Relaxed structures: I4/mmm La2O2Te(102) on Fd-3m Ge(100)

1 cell of La2O2Te(102) on 4 of Ge(100), with [010] along [011]; the film is strained by +3.6% and −2.7% in the plane and −0.3% along its normal. The learned potential PET-MAD placed the film on the substrate, for up to three pairs of terminations. DFT then relaxed up to 6 Å on each side of the interface, with the rest of the substrate held and the rest of the film rigid, and the same atoms of each slab alone.

The interface (64 Ge, 8 H, 22 La, 22 O and 11 Te atoms), relaxed in r2SCAN+rVV10:
127
Lattice="4.0008 0 0 0 16.0032 0 0 0 56" pbc="T T F"
H 1.194 2.016 7.064
H 2.812 2.007 7.069
H 1.194 6.016 7.064
H 2.812 6.008 7.069
H 1.194 10.017 7.064
H 2.812 10.009 7.069
H 1.194 14.018 7.064
H 2.812 14.01 7.069
Ge 0.005 2.009 8.009
Ge 0.005 6.01 8.009
Ge 0.005 10.011 8.009
Ge 0.005 14.011 8.009
Ge 0.003 0.008 9.386
Ge 0.003 4.009 9.386
Ge 0.003 8.01 9.386
Ge 0.003 12.011 9.386
Ge 2.004 0.005 10.795
Ge 2.004 4.005 10.795
Ge 2.004 8.006 10.795
Ge 2.004 12.007 10.795
Ge 2.001 2.005 12.216
Ge 2.001 6.005 12.216
Ge 2.001 10.006 12.216
Ge 2.001 14.007 12.216
Ge 0 2 13.633
Ge 0 6.001 13.633
Ge 0 10.002 13.633
Ge 0 14.003 13.633
Ge 0 0 15.047
Ge 0 4.001 15.047
Ge 0 8.002 15.047
Ge 0 12.002 15.047
Ge 2 0 16.462
Ge 2 4.001 16.462
Ge 2 8.002 16.462
Ge 2 12.002 16.462
Ge 2 2 17.876
Ge 2 6.001 17.876
Ge 2 10.002 17.876
Ge 2 14.003 17.876
Ge 0 2 19.291
Ge 0 6.001 19.291
Ge 0 10.002 19.291
Ge 0 14.003 19.291
Ge 0 0 20.705
Ge 0 4.001 20.705
Ge 0 8.002 20.705
Ge 0 12.002 20.705
Ge 2 0 22.12
Ge 2 4.001 22.12
Ge 2 8.002 22.12
Ge 2 12.002 22.12
Ge 2 2 23.534
Ge 2 6.001 23.534
Ge 2 10.002 23.534
Ge 2 14.003 23.534
Ge 0.01 1.963 24.929
Ge 0.012 5.965 24.959
Ge 3.996 10.048 24.961
Ge 3.987 14.01 24.97
Ge 0.108 3.934 26.35
Ge 3.989 8.012 26.321
Ge 3.979 0.007 26.393
Ge 3.869 12.03 26.436
Ge 2.126 3.863 27.803
Ge 2.003 8.055 27.773
Ge 1.968 15.937 27.827
Ge 1.844 12.187 27.903
Ge 2.882 5.936 28.851
Ge 2.618 10.168 29.093
Ge 1.361 1.909 29.187
Ge 1.902 14.078 29.421
La 0.228 8.194 30.538
O 2.127 9.481 30.884
O 2.125 1.674 31.01
Te 2.079 5.525 31.42
La 0.061 2.644 31.847
La 2.122 15.377 32.258
O 0.113 0.535 32.829
O 0.144 8.603 32.837
Te 0.122 12.595 32.973
La 2.144 9.745 33.414
La 0.117 6.505 34.039
Te 2.094 3.438 34.608
O 2.127 7.57 34.645
O 2.118 15.437 34.622
La 0.118 0.446 35.307
La 2.119 13.259 35.705
O 0.12 6.325 36.371
Te 0.121 10.345 36.377
O 0.119 14.361 36.392
La 2.12 7.369 37.043
La 0.12 4.184 37.449
Te 2.121 1.209 38.112
O 2.12 5.224 38.127
O 2.12 13.191 38.106
La 0.119 14.236 38.778
La 2.12 11.051 39.184
O 0.12 4.055 39.841
Te 0.121 8.075 39.847
O 0.119 12.091 39.862
La 2.12 5.099 40.513
La 0.12 1.914 40.919
O 2.12 2.954 41.597
O 2.12 10.921 41.576
Te 2.121 14.942 41.582
La 0.119 11.965 42.248
La 2.12 8.78 42.654
O 0.12 1.784 43.311
Te 0.121 5.805 43.317
O 0.119 9.821 43.331
La 2.118 2.875 43.985
La 0.119 15.66 44.306
O 2.121 0.681 45.015
O 2.122 8.661 45.042
Te 2.12 12.7 45.051
La 0.119 9.773 45.667
La 2.123 6.503 46.222
O 0.12 15.614 46.72
Te 0.115 3.518 46.776
O 0.123 7.611 46.774
La 2.12 0.67 47.31
La 0.118 13.527 47.825
O 2.121 14.529 48.391
Te 2.122 10.544 48.509
O 2.124 6.868 48.626
La 0.122 7.88 48.995

The strained slab of I4/mmm La2O2Te(102) alone (22 La, 22 O and 11 Te atoms), relaxed in r2SCAN+rVV10:
55
Lattice="4.0008 0 0 0 16.0032 0 0 0 32" pbc="T T F"
La 0.126 8.282 6.829
O 2.127 9.284 7.189
Te 2.127 5.609 7.343
O 2.127 1.638 7.421
La 0.127 2.656 8
La 2.127 15.513 8.538
Te 0.126 12.686 9.045
O 0.127 0.569 9.115
O 0.126 8.567 9.054
La 2.127 9.681 9.595
La 0.127 6.412 10.164
Te 2.127 3.447 10.791
O 2.127 7.514 10.796
O 2.127 15.491 10.836
La 0.127 0.508 11.535
La 2.127 13.283 11.85
O 0.127 6.333 12.522
Te 0.128 10.354 12.528
O 0.127 14.37 12.543
La 2.127 7.378 13.194
La 0.127 4.192 13.6
Te 2.128 1.217 14.263
O 2.127 5.233 14.278
O 2.128 13.2 14.257
La 0.127 14.244 14.929
La 2.128 11.059 15.335
O 0.127 4.063 15.992
Te 0.128 8.084 15.998
O 0.127 12.099 16.013
La 2.127 5.107 16.664
La 0.127 1.922 17.07
O 2.127 2.962 17.747
O 2.128 10.93 17.727
Te 2.128 14.95 17.733
La 0.127 11.974 18.399
La 2.128 8.789 18.805
O 0.127 1.793 19.462
Te 0.128 5.813 19.468
O 0.127 9.829 19.483
La 2.126 2.883 20.136
La 0.126 15.668 20.457
O 2.128 0.689 21.166
O 2.129 8.669 21.193
Te 2.127 12.709 21.202
La 0.127 9.782 21.818
La 2.131 6.511 22.373
Te 0.122 3.527 22.927
O 0.13 7.619 22.925
O 0.127 15.623 22.871
La 2.127 0.679 23.461
La 0.125 13.536 23.977
O 2.128 14.538 24.542
Te 2.129 10.552 24.66
O 2.132 6.876 24.777
La 0.13 7.888 25.146
